Relaxed structures from a DFT study of these cases:
- the A step (close-packed, with a square microfacet) on the (111) surface of Pb (Fm-3m); unreconstructed, one layer high, from the vicinal (223) surface with terraces 14.1 Å wide
- the (223) surface of Pb (Fm-3m); unreconstructed, vicinal to (111)

They can include metastable forms, forms that only their symmetry keeps from distorting, and reference structures, such as a clean host or a free molecule. Many lattices were held, and may come from another functional.

A slab (30 Pb atoms), relaxed in PBEsol:
30
Lattice="3.4857 0 0 0 14.3718 0 0 0 29.3" pbc="T T F"
Pb 0.871 0.272 6.237
Pb 2.614 3.131 6.667
Pb 0.871 6.156 7.233
Pb 2.614 9.043 7.822
Pb 0.871 12.018 8.327
Pb 2.614 0.664 9.002
Pb 0.871 3.635 9.517
Pb 2.614 6.569 10.101
Pb 0.871 9.511 10.717
Pb 2.614 12.467 11.246
Pb 0.871 1.106 11.996
Pb 2.614 4.043 12.557
Pb 0.871 6.989 13.141
Pb 2.614 9.922 13.708
Pb 0.871 12.895 14.33
Pb 2.614 1.477 14.97
Pb 0.871 4.45 15.592
Pb 2.614 7.383 16.159
Pb 0.871 10.329 16.743
Pb 2.614 13.266 17.304
Pb 0.871 1.905 18.054
Pb 2.614 4.861 18.583
Pb 0.871 7.802 19.199
Pb 2.614 10.736 19.783
Pb 0.871 13.708 20.298
Pb 2.614 2.354 20.973
Pb 0.871 5.329 21.478
Pb 2.614 8.216 22.067
Pb 0.871 11.241 22.633
Pb 2.614 14.1 23.063

A slab (3 Pb atoms), relaxed in PBEsol:
3
Lattice="3.4857 0 0 1.7428 3.0187 0 0 0 17.7" pbc="T T F"
Pb 0 0 6.123
Pb 1.743 1.006 8.85
Pb 3.486 2.012 11.577

A slab (4 Pb atoms), relaxed in PBEsol:
4
Lattice="3.4857 0 0 1.7428 3.0187 0 0 0 20.5" pbc="T T F"
Pb 0 0 6.048
Pb 1.743 1.006 8.791
Pb 3.486 2.012 11.709
Pb 0 0 14.452

A slab (5 Pb atoms), relaxed in PBEsol:
5
Lattice="3.4857 0 0 1.7428 3.0187 0 0 0 23.4" pbc="T T F"
Pb 0 0 6.176
Pb 1.743 1.006 8.853
Pb 3.486 2.012 11.7
Pb 0 0 14.547
Pb 1.743 1.006 17.224

A slab (6 Pb atoms), relaxed in PBEsol:
6
Lattice="3.4857 0 0 1.7428 3.0187 0 0 0 26.2" pbc="T T F"
Pb 0 0 6.036
Pb 1.743 1.006 8.764
Pb 3.486 2.012 11.669
Pb 0 0 14.531
Pb 1.743 1.006 17.436
Pb 3.486 2.012 20.164

A slab (7 Pb atoms), relaxed in PBEsol:
7
Lattice="3.4857 0 0 1.7428 3.0187 0 0 0 29.1" pbc="T T F"
Pb 0 0 6.169
Pb 1.743 1.006 8.856
Pb 3.486 2.012 11.719
Pb 0 0 14.55
Pb 1.743 1.006 17.381
Pb 3.486 2.012 20.244
Pb 0 0 22.931

A slab (8 Pb atoms), relaxed in PBEsol:
8
Lattice="3.4857 0 0 1.7428 3.0187 0 0 0 31.9" pbc="T T F"
Pb 0 0 6.011
Pb 1.743 1.006 8.744
Pb 3.486 2.012 11.64
Pb 0 0 14.509
Pb 1.743 1.006 17.391
Pb 3.486 2.012 20.26
Pb 0 0 23.156
Pb 1.743 1.006 25.889

A slab (9 Pb atoms), relaxed in PBEsol:
9
Lattice="3.4857 0 0 1.7428 3.0187 0 0 0 34.8" pbc="T T F"
Pb 0 0 6.131
Pb 1.743 1.006 8.836
Pb 3.486 2.012 11.712
Pb 0 0 14.55
Pb 1.743 1.006 17.4
Pb 3.486 2.012 20.25
Pb 0 0 23.088
Pb 1.743 1.006 25.964
Pb 3.486 2.012 28.669

A slab (21 Pb atoms), relaxed in PBEsol:
21
Lattice="3.4857 0 0 0 14.3718 0 0 0 24" pbc="T T F"
Pb 0 13.572 6.287
Pb 1.743 2.081 6.739
Pb 0 5.069 7.314
Pb 1.743 7.956 7.92
Pb 0 10.902 8.333
Pb 1.743 13.936 9.02
Pb 0 2.557 9.582
Pb 1.743 5.503 10.195
Pb 0 8.453 10.8
Pb 1.743 11.381 11.296
Pb 0 0 12
Pb 1.743 2.99 12.704
Pb 0 5.919 13.2
Pb 1.743 8.869 13.805
Pb 0 11.815 14.418
Pb 1.743 0.436 14.98
Pb 0 3.47 15.667
Pb 1.743 6.415 16.08
Pb 0 9.302 16.686
Pb 1.743 12.291 17.261
Pb 0 0.8 17.713
